Relaxed point defects in AsV3Ag4Hg4O16 (C2)

Each is one defect in a periodic cell, named by the atoms that it adds and removes. Nearby atoms may have rearranged, and its site needn't be the most stable one. Unless it was free, the lattice is the bulk crystal's, which may come from another functional.

O in place of one Ag atom (Ag7As2Hg8O33V6, charge -1), loosely relaxed in r2SCAN:
56
Lattice="5.4597 5.0807 6.7409 -5.4597 5.0807 -6.7409 -6.3533 5.0807 6.7541" pbc="T T T"
O -4.887 5.309 -3.932
O -3.658 7.53 -2.613
Hg -2.764 2.93 -1.653
Hg -8.788 7.993 -1.677
V -2.826 6.366 -1.603
O -0.822 2.7 -0.975
O -6.778 7.952 -1.04
O -3.861 5.319 -0.759
O -1.914 7.391 -0.48
As -5.911 9.019 0.006
As 0.009 3.807 0.086
Ag -5.848 5.477 0.091
O -1.982 10.504 0.782
O -4.997 7.818 0.859
O -1.055 4.781 0.975
O -6.84 9.944 1.05
Hg -3.053 8.135 1.606
Ag -3.17 4.684 1.66
O -10.295 10.063 1.76
O -1.087 8.014 2.342
O -5.239 4.765 2.427
O 1.825 5.379 2.569
O -4.02 10.38 2.565
O -2.159 2.336 2.84
O -8.051 7.381 2.844
Hg -0.128 2.611 3.308
Ag -0.167 5.527 3.296
Hg -6.085 7.33 3.329
Ag -6.063 10.401 3.434
V -0.273 8.974 3.526
O -2.202 5.394 3.941
O -4.115 7.477 3.857
O -8.146 10.479 4.224
O -5.254 12.764 4.291
O 0.761 7.863 4.361
O -1.333 9.72 4.568
V -3.253 6.314 4.898
Ag 2.567 4.737 4.984
Ag -3.357 9.726 5.312
O -4.307 5.236 5.642
O 0.54 4.956 5.822
O -5.439 9.943 5.862
O -2.406 7.265 6.109
Ag -6.333 5.429 6.568
Hg -6.28 12.332 6.749
Hg -0.444 7.28 6.785
O -4.316 12.473 7.298
O 1.525 7.478 7.398
O -2.418 10.447 7.554
O -5.457 7.826 7.804
V -3.462 11.42 8.44
V 2.438 6.372 8.454
Hg -3.367 6.527 8.57
O -1.705 7.77 8.993
V -0.779 8.799 10.064
O -1.724 9.759 11.096

O in place of one Ag atom (Ag7As2Hg8O33V6, charge -3), loosely relaxed in r2SCAN:
56
Lattice="5.4597 5.0807 6.7409 -5.4597 5.0807 -6.7409 -6.3533 5.0807 6.7541" pbc="T T T"
O -4.736 4.796 -4.354
O -3.647 7.286 -2.813
V -2.752 6.3 -1.764
Hg -2.948 2.752 -1.691
Hg -8.659 8.005 -1.685
O -0.93 2.674 -1.119
O -6.658 8.11 -1.029
O -3.703 5.216 -0.821
O -1.966 7.419 -0.617
Ag -5.709 5.412 -0.291
As -0.079 3.764 -0.069
Ag -0.06 0.265 -0.006
Hg -0.044 7.236 0.042
O -4.685 9.992 -0.003
As -5.925 8.917 0.291
O -1.124 4.748 0.807
O -1.99 10.453 0.916
O -5.143 7.602 1.12
O -7.059 9.675 1.282
Ag -3.262 4.788 1.595
Hg -3.142 7.995 1.628
Ag -9.12 9.714 1.752
V -2.917 11.519 1.837
O -1.226 7.84 2.321
O -5.294 4.901 2.561
O -1.949 2.442 2.792
O -8.148 7.122 2.777
O -3.916 10.568 2.84
Hg -0.421 3.87 3.298
Hg -6.19 7.218 3.416
V -0.344 8.984 3.354
Ag -5.996 10.502 3.402
O -2.598 5.277 3.94
O 0.536 5.459 4.06
O -4.262 7.529 4.109
O -8.04 10.404 4.096
O -1.375 10.012 4.19
O -5.149 12.849 4.372
Ag 2.461 4.893 4.577
O 0.518 8.094 4.58
V -3.378 6.286 5.02
Ag -3.336 9.74 5.09
O -5.417 9.871 5.814
O -4.4 5.298 5.945
O -2.321 7.167 6.117
Hg -0.321 7.103 6.724
O -2.226 10.803 7.048
O -4.431 12.505 7.336
O 1.592 7.542 7.534
O -5.628 7.644 7.613
V -3.391 11.32 8.151
Hg -3.645 7.643 8.441
O -4.177 9.959 8.68
O -1.591 7.804 9.021
V -0.734 8.831 10.155
O -1.784 9.665 11.196

O in place of one Ag atom (Ag7As2Hg8O33V6, charge -2, atomic moments summing to 0.9 μB), loosely relaxed in r2SCAN:
56
Lattice="5.4597 5.0807 6.7409 -5.4597 5.0807 -6.7409 -6.3533 5.0807 6.7541" pbc="T T T"
O -4.824 4.873 -4.311
O -3.68 7.271 -2.85
V -2.78 6.347 -1.754
Hg -2.902 2.956 -1.66
Hg -8.709 7.954 -1.663
O -0.924 2.776 -1.11
O -6.736 8.05 -1.001
O -3.752 5.304 -0.779
O -1.956 7.506 -0.658
Ag -5.777 5.442 -0.208
Hg -0.03 7.319 0.022
As -6.016 8.958 0.271
O -2.086 10.531 0.584
O -1.04 4.779 0.904
O -5.101 7.7 1.037
O -7.105 9.557 1.405
Ag -3.164 4.826 1.634
Hg -3.143 7.978 1.656
Ag -9.192 9.775 1.771
O -1.217 7.863 2.302
O -5.204 4.88 2.514
O -3.905 10.423 2.622
O -1.936 2.282 2.738
O -8.197 6.993 2.896
Hg -0.387 3.588 3.295
Hg -6.209 7.17 3.402
V -0.327 8.943 3.382
Ag -5.98 10.476 3.401
O 0.83 5.073 3.941
O -2.45 5.303 3.958
O -4.275 7.463 4.069
O -8.06 10.422 4.151
O -1.367 9.878 4.312
O -5.118 12.744 4.279
O 0.612 7.939 4.484
V -3.332 6.268 5.004
Ag -3.391 9.759 5.014
Ag 2.614 4.769 5.087
O -5.418 9.965 5.805
O -4.303 5.225 5.926
O -2.359 7.226 6.116
O 0.45 5.082 6.453
As -6.395 8.915 6.692
Ag -6.321 5.403 6.787
Hg -0.389 7.357 6.775
O -2.321 10.705 7.168
O -4.43 12.574 7.403
O -5.572 7.666 7.545
O 1.541 7.615 7.56
V -3.478 11.311 8.229
V 2.508 6.405 8.434
Hg -3.634 7.757 8.436
O -4.417 10.013 8.689
O -1.622 7.868 9.039
V -0.661 8.842 10.137
O -1.589 9.721 11.234

O in place of one Hg atom (Ag8As2Hg7O33V6, charge -2), loosely relaxed in r2SCAN:
56
Lattice="5.4597 5.0807 6.7409 -5.4597 5.0807 -6.7409 -6.3533 5.0807 6.7541" pbc="T T T"
O -4.783 4.742 -4.378
O -3.381 6.943 -3.266
O -4.091 7.807 -2.308
Hg -8.745 7.942 -1.775
Hg -2.819 2.943 -1.648
V -2.833 6.35 -1.638
O -0.841 2.758 -0.986
O -6.842 7.847 -0.932
O -3.903 5.379 -0.745
O -1.944 7.516 -0.626
Ag -5.991 5.508 -0.183
As -0.008 3.894 0.016
Ag -0.049 0.395 0.051
Hg -0.012 7.333 0.055
As -6.029 8.995 0.055
O -2.11 10.45 0.74
O -1.015 4.832 0.983
O -5.103 7.884 0.998
O -7.048 9.903 1.047
Ag -3.139 4.789 1.65
Hg -3.108 8.121 1.581
Ag -9.132 9.794 1.634
O -1.219 7.788 2.342
O -5.142 4.98 2.541
O 1.815 5.305 2.579
O -4.15 10.508 2.595
O -2.146 2.317 2.763
O -8.092 7.388 2.835
Ag -0.392 3.902 3.322
Hg -6.111 7.345 3.358
V -0.287 8.875 3.365
Ag -6.166 10.529 3.4
O -4.139 7.483 3.924
O -2.377 5.198 4.071
O -1.317 9.826 4.317
O 0.709 7.851 4.405
O -5.268 12.918 4.386
O -8.039 10.342 4.457
Ag 2.49 4.825 5.03
V -3.315 6.282 4.958
Ag -3.362 9.818 4.992
O 0.394 4.982 5.921
O -4.424 5.395 5.877
O -5.355 10.009 5.892
O -2.354 7.286 6.032
Hg -0.375 7.288 6.663
O 1.54 7.587 7.407
O -4.401 12.534 7.422
O -2.494 10.447 7.517
O -5.477 7.848 7.714
Hg -3.464 8.086 8.2
V 2.403 6.423 8.463
V -3.53 11.403 8.473
O -1.511 7.931 8.92
V -0.699 8.969 10.09
O -1.789 9.878 10.999

O in place of one Hg atom (Ag8As2Hg7O33V6, charge -4), loosely relaxed in r2SCAN:
56
Lattice="5.4597 5.0807 6.7409 -5.4597 5.0807 -6.7409 -6.3533 5.0807 6.7541" pbc="T T T"
O -4.595 4.724 -4.341
O -3.136 7.915 -2.878
O -4.416 7.215 -2.599
O -2.112 5.311 -2.531
Hg -8.696 7.928 -1.756
Hg -2.799 2.95 -1.703
V -3.07 6.387 -1.64
O -0.91 2.647 -0.856
O -6.792 7.732 -0.945
O -4.063 5.403 -0.655
O -2.107 7.399 -0.521
As -5.901 8.941 -0.109
Ag -0.007 0.364 0.048
As -0.024 3.835 0.016
Ag -6.121 5.424 0.007
Hg -0.115 7.282 -0.03
O -1.081 4.895 0.799
O -4.941 7.859 0.799
O -6.914 9.947 0.797
O -2.008 10.37 0.873
O 0.82 2.74 1.028
Ag -3.083 4.761 1.648
Hg -3.074 8.087 1.72
Ag -8.905 9.685 1.696
O -1.09 7.8 2.324
O 1.386 5.264 2.39
O -5.063 4.88 2.475
O -2.052 2.433 2.726
O -4.04 10.62 2.73
O -8.564 7.212 2.85
Ag -0.387 4.128 3.256
Hg -6.173 8.035 3.305
Ag -6.31 10.733 3.328
V -0.22 8.924 3.355
O -3.78 7.362 3.928
O -1.297 9.917 4.203
O -2.211 5.099 4.29
O -5.223 12.944 4.422
O 0.65 7.924 4.507
Ag -3.341 9.733 4.958
Ag 2.648 4.893 5.134
V -3.167 6.269 5.071
O 0.504 4.903 5.697
O -5.367 9.896 5.84
O -4.395 5.447 5.929
O -2.305 7.358 6.205
Hg -0.32 7.248 6.74
O -4.484 12.486 7.235
O 1.63 7.472 7.373
O -2.644 10.291 7.608
Hg -3.476 8.012 8.263
V -3.811 11.315 8.41
V 2.518 6.428 8.518
O -1.466 7.82 9.028
V -0.644 8.967 10.095
O -1.722 9.897 10.989

O in place of one Hg atom (Ag8As2Hg7O33V6, charge -1, atomic moments summing to 0.9 μB), loosely relaxed in r2SCAN:
56
Lattice="5.4597 5.0807 6.7409 -5.4597 5.0807 -6.7409 -6.3533 5.0807 6.7541" pbc="T T T"
O -4.684 4.78 -4.293
O -3.551 7.11 -3.171
O -4.142 8.074 -2.325
Hg -8.69 7.945 -1.785
Hg -2.837 2.888 -1.664
V -2.83 6.3 -1.674
O -0.87 2.744 -1.028
O -6.778 7.85 -0.933
O -3.934 5.415 -0.76
O -1.936 7.452 -0.686
Ag -6.023 5.482 -0.13
Hg 0.003 7.311 0.024
Ag 0.03 0.423 0.134
As -5.971 8.982 0.072
O -2.1 10.532 0.618
O -1.059 4.872 0.872
O -5.066 7.866 1.028
O -6.994 9.917 1.032
Hg -3.095 8.106 1.65
Ag -9.066 9.738 1.644
Ag -3.192 4.796 1.664
O -1.171 7.866 2.291
O -5.276 4.928 2.5
O 1.725 5.329 2.558
O -4.038 10.504 2.615
O -2.065 2.337 2.727
O -8.102 7.334 2.819
Ag -0.414 4.089 3.219
Ag -6.138 10.521 3.347
Hg -6.128 7.279 3.363
V -0.243 8.896 3.384
O -4.16 7.442 3.942
O -2.369 5.207 4.057
O -1.263 9.846 4.34
O -8.143 10.311 4.302
O 0.694 7.82 4.431
O -5.221 12.928 4.376
V -3.296 6.283 4.978
Ag -3.337 9.825 4.977
Ag 2.545 4.682 5.282
O -5.4 9.988 5.768
O -4.368 5.382 5.922
O 0.491 4.989 5.986
O -2.333 7.319 6.025
Hg -0.383 7.311 6.716
As -6.389 8.983 6.701
O -4.387 12.517 7.385
O 1.51 7.631 7.483
O -2.553 10.356 7.527
O -5.507 7.882 7.678
Hg -3.488 8.055 8.174
V 2.45 6.458 8.451
V -3.567 11.37 8.462
O -1.601 7.802 9.039
V -0.76 8.907 10.121
O -1.853 9.789 11.077

O in place of one V atom (Ag8As2Hg8O33V5, charge +1, atomic moments summing to 1.8 μB), loosely relaxed in r2SCAN:
56
Lattice="5.4597 5.0807 6.7409 -5.4597 5.0807 -6.7409 -6.3533 5.0807 6.7541" pbc="T T T"
O -4.573 4.56 -4.34
Hg -5.621 7.053 -3.463
O -3.7 7.212 -2.782
Hg -8.613 8.104 -1.819
Hg -2.912 2.96 -1.724
V -2.747 6.294 -1.642
O -6.624 7.926 -1.176
O -3.738 5.257 -0.693
O -1.075 2.737 -0.643
O -1.877 7.466 -0.634
Ag -5.917 5.563 -0.205
As -5.827 8.959 -0.057
Ag 0.068 0.394 0.108
As -0.075 3.858 0.174
O -2.144 10.337 0.506
O -5.046 7.757 0.899
O -6.869 9.926 0.863
O -0.917 4.835 1.308
Hg -3.103 7.833 1.618
Ag -8.853 9.408 1.609
V -3.079 11.333 1.563
Ag -3.14 4.721 1.668
O -1.188 7.714 2.299
O -5.223 5.001 2.35
O -4.078 10.302 2.477
O -2.111 2.145 2.653
O -8.214 7.864 2.938
O 1.832 4.993 3.287
V -0.252 8.773 3.345
Ag -6.073 10.633 3.33
Ag -0.184 5.301 3.461
Hg -6.297 7.555 3.493
O -4.369 7.313 4.194
O -1.229 9.846 4.249
O -2.253 5.459 4.266
O -8 10.434 4.273
O -5.13 13.072 4.339
O 0.538 7.682 4.454
Ag -3.525 9.635 4.791
Ag 2.704 4.883 5.142
V -3.319 6.366 5.243
O 0.653 4.935 5.827
O -5.538 9.95 5.911
O -2.469 7.573 6.195
O -4.131 5.286 6.304
O -2.709 10.764 6.575
Hg -6.231 12.286 6.686
Hg -0.526 7.377 6.827
O -4.157 12.42 7.201
O 1.441 7.453 7.436
O -3.516 11.197 7.572
O -5.429 7.808 7.751
Hg -3.605 8.454 8.678
O -1.603 7.981 9.133
V -0.668 9.082 10.112
O -1.672 10.053 11.13

O in place of one V atom (Ag8As2Hg8O33V5, charge -1, atomic moments summing to 1.8 μB), loosely relaxed in r2SCAN:
56
Lattice="5.4597 5.0807 6.7409 -5.4597 5.0807 -6.7409 -6.3533 5.0807 6.7541" pbc="T T T"
O -4.805 4.943 -4.097
Hg -5.605 7.324 -3.36
O -3.683 7.503 -2.636
V -2.728 6.278 -1.817
Hg -2.846 2.781 -1.671
Hg -8.644 8.097 -1.625
O -6.639 7.756 -1.026
O -3.705 5.233 -0.928
O -0.937 2.708 -0.765
O -1.695 7.174 -0.735
As -5.785 8.914 -0.07
Ag -5.988 5.473 -0.02
Ag -0.031 0.392 0.079
As -0.054 3.884 0.116
O -4.906 7.736 0.837
O -2.077 10.322 0.785
O -6.801 9.875 0.862
O -0.999 4.825 1.146
Ag -3.151 4.728 1.572
Hg -2.997 7.933 1.564
V -3.045 11.364 1.724
O -5.256 4.904 2.107
Ag -9.054 9.195 2.075
O -1.153 7.874 2.427
O -4.051 10.369 2.647
O -2.11 2.248 2.779
O 1.907 5.017 2.756
O -8.062 7.54 3.03
Ag -6.118 10.565 3.291
Ag -0.249 5.414 3.39
Hg -6.107 7.549 3.421
V -0.312 8.941 3.536
O -8.265 10.429 3.737
O -4.093 7.52 3.84
O -5.027 13.024 4.139
O -2.343 5.278 4.179
O 0.614 7.772 4.447
O -1.3 9.855 4.592
Ag 2.768 4.763 5.025
V -3.313 6.426 4.994
Ag -3.401 9.89 5.19
O 0.657 4.833 5.722
O -4.492 5.618 5.837
O -5.516 9.956 5.834
O -2.392 7.443 6.114
Hg -6.145 12.637 6.699
Hg -0.446 7.176 6.768
O -4.263 13.214 7.159
O 1.513 7.384 7.413
O -3.045 10.313 7.702
O -5.487 7.824 7.791
Hg -3.498 7.931 8.403
O -3.996 10.92 8.463
O -1.554 7.749 9.077
V -0.624 8.967 9.959
O -1.58 9.908 10.982

O in place of one V atom (Ag8As2Hg8O33V5, charge -3), loosely relaxed in r2SCAN:
56
Lattice="5.4597 5.0807 6.7409 -5.4597 5.0807 -6.7409 -6.3533 5.0807 6.7541" pbc="T T T"
O -4.823 4.996 -4.058
O -7.666 7.258 -3.735
Hg -5.652 7.404 -3.437
O -3.677 7.541 -2.818
V -3.043 6.255 -1.759
O -6.546 7.918 -1.098
O -1.093 2.605 -0.993
O -4.258 5.449 -0.936
Hg -8.663 7.95 -0.933
O -2.064 7.108 -0.575
As -0.228 3.733 -0.085
As -5.729 9 -0.025
Ag -6.257 5.607 0.27
O -6.819 9.962 0.823
O -1.993 10.359 0.945
O -1.118 4.641 1.048
O -4.924 7.832 0.956
Ag -3.204 4.736 1.584
Hg -2.97 7.969 1.67
Ag -8.985 9.786 1.741
V -3.047 11.364 1.821
O -5.192 4.902 2.38
O -1.053 7.823 2.412
O 2.069 5.073 2.618
O -7.641 7.543 2.571
O -4.175 10.346 2.594
Ag -0.037 5.357 3.183
Ag -6.31 10.495 3.314
Hg -5.876 7.463 3.511
V -0.294 8.95 3.552
Hg 2.597 7.572 3.843
O -3.898 7.546 4.047
O -8.446 10.291 4.054
O -1.974 5.445 4.195
O -4.899 12.898 4.208
O -1.425 9.759 4.49
O 0.689 7.872 4.561
Ag -3.565 9.999 5.037
Ag 2.825 4.747 5.124
V -3.025 6.408 5.091
O -5.743 9.93 5.695
O 0.79 4.925 5.881
O -4.135 5.442 5.888
O -2.222 7.443 6.272
Hg -6.442 12.487 6.637
Ag -6.224 5.473 6.843
Hg -0.26 7.355 6.843
O -4.702 13.259 7.27
O -3.015 10.181 7.384
O 1.656 7.474 7.516
O -5.523 7.779 7.593
O -4.019 10.899 8.131
Hg -3.503 8.044 8.382
O -1.542 7.735 9.219
V -0.536 8.845 10.158
O -1.462 9.699 11.315

O in place of one V atom (Ag8As2Hg8O33V5, charge +2, atomic moments summing to 0.9 μB), loosely relaxed in r2SCAN:
56
Lattice="5.4597 5.0807 6.7409 -5.4597 5.0807 -6.7409 -6.3533 5.0807 6.7541" pbc="T T T"
O -4.576 4.592 -4.318
Hg -5.612 7.011 -3.429
O -3.71 7.256 -2.709
Hg -8.665 8.095 -1.848
Hg -2.916 3.021 -1.722
V -2.717 6.307 -1.629
O -6.659 7.939 -1.225
O -3.681 5.228 -0.68
O -1.1 2.779 -0.606
O -1.85 7.455 -0.602
Ag -5.879 5.547 -0.201
As -5.837 8.94 -0.102
Ag 0.07 0.397 0.109
As -0.084 3.877 0.205
O -2.161 10.325 0.373
O -5.041 7.735 0.825
O -6.837 9.938 0.823
O -0.888 4.853 1.376
Hg -3.118 7.846 1.609
Ag -8.842 9.413 1.596
Ag -3.155 4.728 1.682
O -1.206 7.768 2.309
O -4.043 10.291 2.426
O -5.232 5.014 2.473
O -2.084 2.101 2.599
O -8.211 7.906 2.949
O 1.835 4.917 3.293
Ag -6.019 10.635 3.326
V -0.243 8.779 3.365
Ag -0.175 5.3 3.485
Hg -6.298 7.597 3.512
O -2.258 5.449 4.212
O -4.363 7.331 4.169
O -7.969 10.5 4.229
O -1.195 9.83 4.327
O 0.556 7.628 4.415
O -5.209 13.081 4.387
Ag -3.502 9.679 4.811
Ag 2.631 4.883 5.12
V -3.324 6.36 5.2
O 0.647 4.934 5.76
O -5.516 9.945 5.951
O -2.466 7.557 6.157
O -4.137 5.293 6.278
O -2.684 10.716 6.676
Hg -6.211 12.284 6.744
Hg -0.524 7.382 6.794
O -4.115 12.407 7.198
O 1.431 7.451 7.428
O -3.491 11.204 7.632
O -5.468 7.785 7.783
V 2.399 6.245 8.243
Hg -3.597 8.229 8.568
O -1.633 8.043 9.121
V -0.735 9.107 10.17
O -1.788 10.097 11.163

O in place of one V atom (Ag8As2Hg8O33V5, charge -2, atomic moments summing to 0.9 μB), loosely relaxed in r2SCAN:
56
Lattice="5.4597 5.0807 6.7409 -5.4597 5.0807 -6.7409 -6.3533 5.0807 6.7541" pbc="T T T"
O -4.829 4.925 -4.081
Hg -5.717 7.316 -3.423
O -3.795 7.471 -2.701
Hg -2.889 2.857 -1.8
V -2.86 6.308 -1.779
O -6.631 7.828 -1.164
Hg -8.771 7.984 -1.232
O -3.787 5.15 -0.951
O -0.981 2.73 -0.654
O -2.01 7.303 -0.602
Hg -0.05 7.548 -0.056
As -5.826 8.933 -0.114
Ag -5.998 5.47 -0.016
As -0.021 3.876 0.139
O -6.895 9.92 0.73
O -2.012 10.383 0.706
O -5.083 7.738 0.89
O -0.888 4.881 1.192
Ag -3.046 4.734 1.63
Hg -3.17 7.951 1.629
Ag -8.987 9.501 1.896
O -5.167 4.885 2.09
O -1.279 7.962 2.384
O -4.095 10.326 2.434
O -2.21 2.255 2.713
O 2.098 4.976 2.764
O -8.085 7.694 3.121
Ag -6.067 10.515 3.302
Ag -0.067 5.435 3.414
Hg -6.163 7.48 3.543
V -0.396 8.959 3.515
O -4.14 7.396 3.897
O -8.143 10.613 3.928
O -4.907 12.945 3.997
O -2.197 5.33 4.151
O 0.468 7.74 4.409
O -1.361 9.912 4.576
V -3.235 6.356 5.005
Ag 2.878 4.776 5.079
Ag -3.419 9.877 5.186
O 0.729 4.82 5.781
O -5.491 9.932 5.831
O -4.306 5.434 5.902
O -2.398 7.481 6.086
Hg -0.439 7.221 6.717
Ag -6.247 5.478 6.876
O 1.559 7.408 7.237
O -4.554 13.055 7.263
O -2.891 10.253 7.715
O -5.429 7.811 7.794
V 2.401 6.3 8.334
Hg -3.455 7.847 8.439
O -3.749 10.9 8.536
O -1.484 7.714 9.005
V -0.526 8.904 9.919
O -1.443 9.808 11.02

O in place of one As atom (Ag8AsHg8O33V6, charge -1), loosely relaxed in r2SCAN:
56
Lattice="5.4597 5.0807 6.7409 -5.4597 5.0807 -6.7409 -6.3533 5.0807 6.7541" pbc="T T T"
O -4.81 4.839 -4.306
O -7.665 7.335 -3.716
O -4.015 7.314 -2.498
V -2.957 6.315 -1.642
Hg -8.677 7.981 -1.555
O -1.113 2.381 -1.106
O -6.74 7.861 -0.895
O -1.946 7.471 -0.742
O -3.805 5.293 -0.509
Ag -5.943 5.473 -0.007
Hg -0.012 7.486 -0.009
As -5.946 8.997 0.111
O -0.638 5.075 0.899
O -6.967 9.985 1.038
O -2.24 10.425 0.994
O -5.124 7.877 1.121
Ag -2.976 4.847 1.54
Ag -9.171 9.786 1.495
Hg -3.137 8.038 1.589
V -3.191 11.414 1.978
O -1.205 7.838 2.241
Hg -0.178 2.301 2.528
O -7.794 7.173 2.486
O -5.047 4.95 2.63
O 2.027 5.24 2.681
O -4.24 10.434 2.939
V -0.351 8.908 3.349
Ag 0.015 5.314 3.365
Ag -6.378 10.434 3.375
O -2.113 5.341 3.68
O -4.005 7.487 3.88
Hg -6.101 7.395 4.03
O -8.412 10.412 4.035
O 0.573 7.765 4.343
O -1.367 9.845 4.308
O -5.118 12.854 4.446
V -3.072 6.295 4.766
Hg 2.511 7.691 4.941
Ag -3.471 9.849 5.148
Ag 2.64 4.653 5.187
O -4.059 5.278 5.694
O -2.149 7.304 5.831
O -5.709 10.189 5.754
O 0.522 4.932 5.946
Ag -6.319 5.566 6.667
O -6.338 9.437 6.709
Hg -0.343 7.335 6.773
O -2.638 10.328 7.2
O -4.453 12.559 7.54
O -5.157 7.358 7.708
O 1.442 7.535 7.742
V -3.448 11.336 8.362
Hg -3.35 7.712 8.453
O -1.444 7.924 9.103
V -0.555 8.951 10.227
O -1.582 9.804 11.276

O in place of one As atom (Ag8AsHg8O33V6, charge -3), loosely relaxed in r2SCAN:
56
Lattice="5.4597 5.0807 6.7409 -5.4597 5.0807 -6.7409 -6.3533 5.0807 6.7541" pbc="T T T"
O -5.004 4.918 -4.367
O -3.984 7.423 -2.714
Hg -3.004 2.699 -1.774
V -2.997 6.394 -1.818
Hg -8.596 7.881 -1.566
O -6.643 7.832 -1.008
O -1.281 2.105 -0.931
O -1.935 7.486 -0.876
O -3.899 5.396 -0.736
O -0.405 4.449 -0.269
Ag 0.03 0.201 0.038
Ag -5.907 5.459 -0.008
Hg 0.002 7.321 0.02
As -5.88 8.994 0.01
O -6.948 10.005 0.836
O -2.22 10.242 0.943
O -0.738 5.168 0.987
O -5.127 7.867 1.069
Ag -2.853 4.806 1.464
Hg -3.147 7.888 1.576
Ag -9.146 9.795 1.621
V -3.164 11.343 1.827
Hg -0.303 2.513 2.075
O -1.226 7.737 2.278
O -4.775 4.671 2.494
O -7.788 7.42 2.696
O -4.264 10.46 2.74
O -2.193 2.244 2.866
O 2.142 5.404 2.892
V -0.487 8.956 3.326
Ag 0.02 5.29 3.404
Ag -6.35 10.358 3.382
O -8.492 10.45 3.848
O -4.099 7.292 3.882
O -2.05 5.358 4.095
O -1.626 9.788 4.235
O 0.512 7.968 4.385
O -5.049 12.8 4.503
Hg -6.054 7.424 4.55
V -3.15 6.273 4.983
Ag 2.853 4.704 5.173
Ag -3.574 9.721 5.417
O -5.753 10.283 5.777
O 0.646 4.886 5.879
O -4.115 5.208 5.889
O -2.349 7.443 6.033
Hg -0.431 7.323 6.765
O 1.491 7.392 7.477
O -2.458 10.468 7.474
O -5.067 7.577 7.565
O -4.399 12.589 7.625
Hg -3.337 7.815 8.546
V -3.345 11.489 8.553
O -1.397 7.837 9.171
V -0.393 8.875 10.18
O -1.329 9.912 11.127

O in place of one As atom (Ag8AsHg8O33V6, charge -2, atomic moments summing to 0.9 μB), loosely relaxed in r2SCAN:
56
Lattice="5.4597 5.0807 6.7409 -5.4597 5.0807 -6.7409 -6.3533 5.0807 6.7541" pbc="T T T"
O -4.917 4.849 -4.448
O -3.971 7.318 -2.666
V -2.964 6.343 -1.738
Hg -8.62 7.94 -1.551
O -1.237 2.238 -0.967
O -6.66 7.858 -1
O -1.919 7.493 -0.847
O -3.861 5.389 -0.608
O -0.127 4.407 -0.06
Ag -5.936 5.473 -0.017
As -5.891 9.009 0.02
O -0.731 5.192 0.94
O -6.947 10.022 0.867
O -2.245 10.301 0.988
O -5.133 7.888 1.078
Ag -2.908 4.731 1.485
Hg -3.154 7.925 1.573
Ag -9.109 9.782 1.596
V -3.193 11.367 1.898
O -1.231 7.728 2.248
Hg -0.27 2.404 2.271
O -4.868 4.738 2.557
O -7.805 7.301 2.624
O 2.069 5.32 2.778
O -2.223 2.273 2.929
O -4.262 10.459 2.853
V -0.426 8.93 3.269
Ag 0.009 5.319 3.389
Ag -6.37 10.389 3.351
O -4.084 7.354 3.847
O -2.069 5.356 3.98
O -8.435 10.363 3.987
O -1.501 9.844 4.164
O 0.528 7.913 4.346
Hg -6.08 7.422 4.4
O -5.081 12.82 4.523
V -3.132 6.297 4.906
Hg 2.454 7.739 4.951
Ag 2.788 4.702 5.186
Ag -3.485 9.761 5.264
O -4.102 5.254 5.823
O -5.709 10.24 5.827
O 0.623 4.913 5.882
O -2.313 7.445 5.96
Ag -6.34 5.41 6.758
Hg -0.426 7.352 6.757
Hg -6.352 12.541 6.751
O -2.551 10.428 7.333
O 1.456 7.422 7.563
O -4.434 12.588 7.598
O -5.107 7.484 7.66
Hg -3.336 7.759 8.541
V -3.4 11.423 8.471
O -1.409 7.836 9.177
V -0.456 8.894 10.219
O -1.429 9.897 11.178

Ag in place of one O atom (Ag9As2Hg8O31V6, charge +1), loosely relaxed in r2SCAN:
56
Lattice="5.4597 5.0807 6.7409 -5.4597 5.0807 -6.7409 -6.3533 5.0807 6.7541" pbc="T T T"
O -4.743 4.925 -4.265
O -3.656 7.569 -2.903
V -2.888 6.352 -1.85
Hg -2.908 2.955 -1.672
Hg -8.764 8.249 -1.485
O -4.073 5.345 -1.152
Ag -6.704 6.611 -1.14
O -0.945 2.789 -0.962
O -2.009 7.25 -0.631
As -6.099 8.837 -0.071
As -0.021 3.887 -0.012
Hg -0.012 7.221 0.011
Ag -5.231 5.112 0.618
O -2.03 10.467 0.811
O -6.974 9.89 0.944
O -0.925 4.845 1.036
O -5.135 7.797 0.98
Hg -3.141 8.068 1.558
Ag -9.061 9.865 1.68
Ag -2.912 4.689 1.984
O -1.196 7.951 2.261
O 1.936 5.252 2.444
O -4.077 10.45 2.597
O -2.165 2.403 2.802
O -5.056 4.929 2.807
O -8.106 7.429 2.877
Hg -0.132 2.398 3.138
Ag -6.147 10.54 3.284
Ag -0.041 5.492 3.419
Hg -6.131 7.389 3.43
V -0.286 8.969 3.358
O -4.153 7.528 3.987
O -8.206 10.452 4.002
O -2.168 5.441 4.133
O 0.63 7.796 4.313
O -1.347 9.901 4.339
O -5.296 12.828 4.485
V -3.28 6.378 5.01
Ag -3.43 9.79 4.964
Ag 2.515 4.692 5.133
O 0.422 4.776 5.801
O -5.43 9.998 5.802
O -4.306 5.321 5.881
O -2.412 7.399 6.136
Ag -6.354 5.44 6.716
Hg -0.449 7.15 6.743
O 1.506 7.445 7.356
O -4.383 12.567 7.417
O -2.252 10.639 7.512
O -5.438 7.79 7.603
Hg -3.468 8.086 8.32
V 2.406 6.381 8.449
V -3.424 11.464 8.426
O -1.53 7.94 9.038
V -0.714 8.907 10.264
O -1.786 9.813 11.211
